Relaxed structures from a DFT study of HCOO adsorbed on Ru(0001) precovered with 1.3 (EtCp) per nm²

They can include metastable forms and reference structures, such as a clean host or a free molecule. Learned potentials proposed many of the starting structures, and made any amorphous part.

A slab (C15H19O2Ru100), relaxed in rev-vdW-DF2 with the first 50 atoms held:
136
Lattice="13.5531 0 0 -6.7765 11.7373 0 0 0 25" pbc="T T F"
Ru 0 1.565 6
Ru 2.711 1.565 6
Ru 5.421 1.565 6
Ru 8.132 1.565 6
Ru 10.842 1.565 6
Ru -1.355 3.912 6
Ru 1.355 3.912 6
Ru 4.066 3.912 6
Ru 6.777 3.912 6
Ru 9.487 3.912 6
Ru -2.711 6.26 6
Ru 0 6.26 6
Ru 2.711 6.26 6
Ru 5.421 6.26 6
Ru 8.132 6.26 6
Ru -4.066 8.607 6
Ru -1.355 8.607 6
Ru 1.355 8.607 6
Ru 4.066 8.607 6
Ru 6.776 8.607 6
Ru -5.421 10.955 6
Ru -2.711 10.955 6
Ru 0 10.955 6
Ru 2.711 10.955 6
Ru 5.421 10.955 6
Ru 1.355 0.782 8.138
Ru 4.066 0.782 8.138
Ru 6.777 0.782 8.138
Ru 9.487 0.782 8.138
Ru 12.198 0.782 8.138
Ru 0 3.13 8.138
Ru 2.711 3.13 8.138
Ru 5.421 3.13 8.138
Ru 8.132 3.13 8.138
Ru 10.843 3.13 8.138
Ru -1.355 5.477 8.138
Ru 1.355 5.477 8.138
Ru 4.066 5.477 8.138
Ru 6.777 5.477 8.138
Ru 9.487 5.477 8.138
Ru -2.711 7.825 8.138
Ru 0 7.825 8.138
Ru 2.711 7.825 8.138
Ru 5.421 7.825 8.138
Ru 8.132 7.825 8.138
Ru -4.066 10.172 8.138
Ru -1.355 10.172 8.138
Ru 1.355 10.172 8.138
Ru 4.066 10.172 8.138
Ru 6.777 10.172 8.138
Ru 0 1.568 10.281
Ru 2.711 1.563 10.26
Ru 5.421 1.561 10.283
Ru 8.135 1.56 10.271
Ru 10.844 1.569 10.27
Ru -1.362 3.916 10.288
Ru 1.347 3.92 10.262
Ru 4.061 3.908 10.281
Ru 6.778 3.912 10.286
Ru 9.491 3.911 10.264
Ru -2.709 6.259 10.272
Ru 0.001 6.262 10.279
Ru 2.711 6.25 10.283
Ru 5.422 6.262 10.291
Ru 8.135 6.262 10.273
Ru -4.066 8.6 10.282
Ru -1.351 8.609 10.269
Ru 1.351 8.608 10.271
Ru 4.07 8.609 10.28
Ru 6.777 8.603 10.28
Ru -2.708 10.947 10.268
Ru -5.412 10.962 10.282
Ru -0.003 10.952 10.254
Ru 2.709 10.952 10.264
Ru 5.421 10.958 10.263
Ru 6.765 0.787 12.317
Ru 12.194 0.819 12.326
Ru 5.467 3.123 12.316
Ru 8.13 3.143 12.331
Ru -0.046 3.158 12.343
Ru 10.848 3.16 12.335
Ru -1.345 5.478 12.34
Ru 1.326 5.5 12.332
Ru 6.826 5.45 12.32
Ru 9.491 5.473 12.342
Ru -2.709 7.822 12.344
Ru -0.031 7.816 12.33
Ru 2.664 7.804 12.313
Ru 8.165 7.814 12.326
Ru -4.031 10.129 12.323
Ru -1.352 10.145 12.326
Ru 4.054 10.169 12.341
Ru 6.795 10.17 12.332
Ru 1.34 0.763 12.364
Ru 4.071 0.768 12.428
Ru 9.484 0.796 12.393
Ru 2.714 3.132 12.366
Ru 4.08 5.478 12.372
Ru 5.439 7.809 12.374
Ru 1.344 10.172 12.437
C 1.688 2.258 14.407
H 6.601 10.167 14.398
C 10.351 0.054 14.464
C 3.105 0.397 14.509
C 8.983 0.5 14.525
C 1.674 0.792 14.493
C 3.926 1.575 14.536
C 3.042 2.756 14.483
O 4.247 5.659 14.501
O 5.405 7.609 14.496
C 2.204 9.869 14.545
C 3.611 10.328 14.452
C 1.359 11.029 14.56
H 0.822 2.853 14.725
H 2.369 7.71 14.678
H 11.192 0.673 14.787
H 3.306 3.713 14.937
H -3.345 11.171 14.907
H 8.678 1.45 14.965
H 4.925 1.612 14.972
H 4.401 9.777 14.97
H 0.353 11.028 14.986
C 4.85 6.621 15.06
H 0.779 8.354 15.082
C 1.857 8.555 15.198
H -5.379 9.816 15.2
C 7.242 10.39 15.295
H -0.268 0.683 15.376
C 0.694 0.146 15.453
H 6.664 9.973 16.135
H 4.894 6.597 16.166
H 1.066 0.335 16.481
C 2.245 8.523 16.683
H 3.323 8.695 16.821
H 1.991 7.55 17.128
H 1.706 9.306 17.239

A slab (C15H19O2Ru100), relaxed in rev-vdW-DF2 with the first 50 atoms held:
136
Lattice="13.5531 0 0 -6.7765 11.7373 0 0 0 25" pbc="T T F"
Ru 0 1.565 6
Ru 2.711 1.565 6
Ru 5.421 1.565 6
Ru 8.132 1.565 6
Ru 10.842 1.565 6
Ru -1.355 3.912 6
Ru 1.355 3.912 6
Ru 4.066 3.912 6
Ru 6.777 3.912 6
Ru 9.487 3.912 6
Ru -2.711 6.26 6
Ru 0 6.26 6
Ru 2.711 6.26 6
Ru 5.421 6.26 6
Ru 8.132 6.26 6
Ru -4.066 8.607 6
Ru -1.355 8.607 6
Ru 1.355 8.607 6
Ru 4.066 8.607 6
Ru 6.776 8.607 6
Ru -5.421 10.955 6
Ru -2.711 10.955 6
Ru 0 10.955 6
Ru 2.711 10.955 6
Ru 5.421 10.955 6
Ru 1.355 0.782 8.138
Ru 4.066 0.782 8.138
Ru 6.777 0.782 8.138
Ru 9.487 0.782 8.138
Ru 12.198 0.782 8.138
Ru 0 3.13 8.138
Ru 2.711 3.13 8.138
Ru 5.421 3.13 8.138
Ru 8.132 3.13 8.138
Ru 10.843 3.13 8.138
Ru -1.355 5.477 8.138
Ru 1.355 5.477 8.138
Ru 4.066 5.477 8.138
Ru 6.777 5.477 8.138
Ru 9.487 5.477 8.138
Ru -2.711 7.825 8.138
Ru 0 7.825 8.138
Ru 2.711 7.825 8.138
Ru 5.421 7.825 8.138
Ru 8.132 7.825 8.138
Ru -4.066 10.172 8.138
Ru -1.355 10.172 8.138
Ru 1.355 10.172 8.138
Ru 4.066 10.172 8.138
Ru 6.777 10.172 8.138
Ru 8.138 1.567 10.247
Ru -0.002 1.558 10.275
Ru 2.703 1.56 10.257
Ru 5.426 1.569 10.264
Ru 10.843 1.564 10.278
Ru -1.361 3.915 10.287
Ru 1.35 3.912 10.269
Ru 4.066 3.916 10.281
Ru 6.779 3.915 10.281
Ru 9.493 3.91 10.273
Ru -2.708 6.26 10.272
Ru -0.003 6.26 10.279
Ru 2.715 6.256 10.279
Ru 5.424 6.266 10.286
Ru 8.131 6.263 10.268
Ru -4.068 8.601 10.285
Ru -1.356 8.608 10.274
Ru 1.354 8.611 10.281
Ru 4.069 8.606 10.277
Ru 6.78 8.61 10.281
Ru -5.425 10.961 10.283
Ru -2.709 10.953 10.275
Ru 0 10.956 10.25
Ru 2.71 10.953 10.274
Ru 5.421 10.955 10.271
Ru 6.783 0.778 12.348
Ru 12.198 0.762 12.331
Ru -0.049 3.146 12.347
Ru 2.695 3.146 12.324
Ru 5.463 3.137 12.322
Ru 10.843 3.149 12.331
Ru 8.135 3.16 12.334
Ru 6.82 5.445 12.316
Ru -1.36 5.489 12.34
Ru 1.327 5.51 12.326
Ru 9.491 5.47 12.338
Ru -2.707 7.822 12.343
Ru -0.01 7.792 12.334
Ru 2.67 7.814 12.314
Ru 8.161 7.826 12.334
Ru -4.06 10.125 12.323
Ru -1.368 10.139 12.327
Ru 4.096 10.169 12.32
Ru 6.774 10.175 12.332
Ru 1.355 0.759 12.415
Ru 4.049 0.769 12.362
Ru 9.505 0.774 12.399
Ru 4.082 5.49 12.372
Ru 5.44 7.822 12.381
Ru 1.362 10.143 12.434
C 3.893 2.091 14.402
H -0.299 3.222 14.391
C 9.387 0.165 14.508
C 7.032 0.402 14.452
C 3.499 0.702 14.489
C 8.307 1.117 14.455
C 2.7 2.927 14.462
O 4.202 5.657 14.496
O 5.419 7.574 14.498
C 0.589 10.703 14.508
C 2.02 0.68 14.577
C 1.553 2.034 14.592
C 2.017 10.542 14.557
H 4.878 2.475 14.69
H 12.597 0.751 14.794
H 8.401 2.156 14.784
H 2.72 3.921 14.912
H 3.782 9.379 14.943
H -0.105 9.955 14.902
H 10.34 0.384 14.989
H 6.177 0.798 15.004
H 2.272 8.456 15.02
H -5.301 11.587 15.028
H -2.67 11.666 14.963
C 0.243 2.537 15.122
C 4.826 6.608 15.057
C 2.731 9.428 15.283
C -0.735 1.479 15.602
H 11.871 1.943 15.913
H 0.471 3.251 15.937
H 4.853 6.589 16.164
H -0.325 0.912 16.452
C 2.698 9.626 16.806
H 3.163 10.583 17.09
H 1.664 9.628 17.18
H 3.247 8.82 17.316

A slab (C15H19O2Ru100), relaxed in rev-vdW-DF2 with the first 50 atoms held:
136
Lattice="13.5531 0 0 -6.7765 11.7373 0 0 0 25" pbc="T T F"
Ru 0 1.565 6
Ru 2.711 1.565 6
Ru 5.421 1.565 6
Ru 8.132 1.565 6
Ru 10.842 1.565 6
Ru -1.355 3.912 6
Ru 1.355 3.912 6
Ru 4.066 3.912 6
Ru 6.777 3.912 6
Ru 9.487 3.912 6
Ru -2.711 6.26 6
Ru 0 6.26 6
Ru 2.711 6.26 6
Ru 5.421 6.26 6
Ru 8.132 6.26 6
Ru -4.066 8.607 6
Ru -1.355 8.607 6
Ru 1.355 8.607 6
Ru 4.066 8.607 6
Ru 6.776 8.607 6
Ru -5.421 10.955 6
Ru -2.711 10.955 6
Ru 0 10.955 6
Ru 2.711 10.955 6
Ru 5.421 10.955 6
Ru 1.355 0.782 8.138
Ru 4.066 0.782 8.138
Ru 6.777 0.782 8.138
Ru 9.487 0.782 8.138
Ru 12.198 0.782 8.138
Ru 0 3.13 8.138
Ru 2.711 3.13 8.138
Ru 5.421 3.13 8.138
Ru 8.132 3.13 8.138
Ru 10.843 3.13 8.138
Ru -1.355 5.477 8.138
Ru 1.355 5.477 8.138
Ru 4.066 5.477 8.138
Ru 6.777 5.477 8.138
Ru 9.487 5.477 8.138
Ru -2.711 7.825 8.138
Ru 0 7.825 8.138
Ru 2.711 7.825 8.138
Ru 5.421 7.825 8.138
Ru 8.132 7.825 8.138
Ru -4.066 10.172 8.138
Ru -1.355 10.172 8.138
Ru 1.355 10.172 8.138
Ru 4.066 10.172 8.138
Ru 6.777 10.172 8.138
Ru -0.004 1.563 10.238
Ru 2.707 1.558 10.269
Ru 5.425 1.569 10.276
Ru 8.132 1.571 10.272
Ru 10.84 1.566 10.274
Ru -1.35 3.92 10.262
Ru 1.361 3.912 10.257
Ru 4.064 3.912 10.301
Ru 6.777 3.905 10.273
Ru 9.481 3.91 10.257
Ru -2.702 6.267 10.271
Ru 0.004 6.264 10.285
Ru 2.715 6.257 10.277
Ru 5.419 6.266 10.304
Ru 8.13 6.261 10.271
Ru -4.063 8.606 10.275
Ru -1.355 8.614 10.276
Ru 1.352 8.614 10.276
Ru 4.07 8.61 10.273
Ru 6.774 8.611 10.284
Ru -5.422 10.957 10.278
Ru -2.707 10.955 10.273
Ru 0.002 10.956 10.275
Ru 2.709 10.953 10.286
Ru 5.422 10.953 10.271
Ru 9.488 0.74 12.324
Ru 12.183 0.747 12.331
Ru 4.102 0.765 12.322
Ru 6.769 0.769 12.336
Ru 0.021 3.132 12.339
Ru 5.443 3.098 12.331
Ru 10.844 3.119 12.349
Ru -1.32 5.515 12.332
Ru 1.335 5.512 12.324
Ru 6.778 5.471 12.319
Ru 9.48 5.502 12.34
Ru -0.006 7.827 12.341
Ru -2.701 7.857 12.338
Ru 2.656 7.855 12.314
Ru 8.15 7.854 12.323
Ru -4.054 10.142 12.328
Ru -1.346 10.174 12.341
Ru 1.354 10.176 12.344
Ru 4.065 10.192 12.333
Ru 6.779 10.161 12.328
Ru 1.36 0.756 12.402
Ru 2.729 3.108 12.411
Ru 8.151 3.122 12.45
Ru 4.072 5.497 12.377
Ru 5.42 7.838 12.382
C 0.43 1.548 14.447
C 0.436 3.011 14.449
C 10.687 4.475 14.394
C 1.782 1.037 14.532
C 2.665 2.232 14.516
C 10.441 3.051 14.481
C 1.853 3.414 14.493
C 9.421 5.186 14.467
O 4.019 5.782 14.495
O 5.222 7.709 14.502
C 8.974 2.88 14.586
C 8.364 4.171 14.604
H 6.535 5.307 14.566
H 5.845 2.843 14.651
H -1.916 4.953 14.667
H -0.431 0.956 14.78
H 3.67 2.204 14.937
H 2.193 4.384 14.864
H 8.52 1.984 15.01
H 11.131 2.354 14.96
H -0.32 3.573 15.003
H 9.338 6.157 14.963
H -3.683 11.13 14.996
C 4.564 6.783 15.056
C 7.051 4.562 15.224
H -5.404 10.767 15.157
C -4.647 11.547 15.344
C 6.097 3.432 15.561
H 5.161 3.821 15.984
H 7.282 5.144 16.14
H 4.454 6.847 16.157
H 6.545 2.725 16.276
C 2.212 0.116 16.847
H 2.995 0.858 17.061
H 1.256 0.516 17.219
H -4.332 10.941 17.415
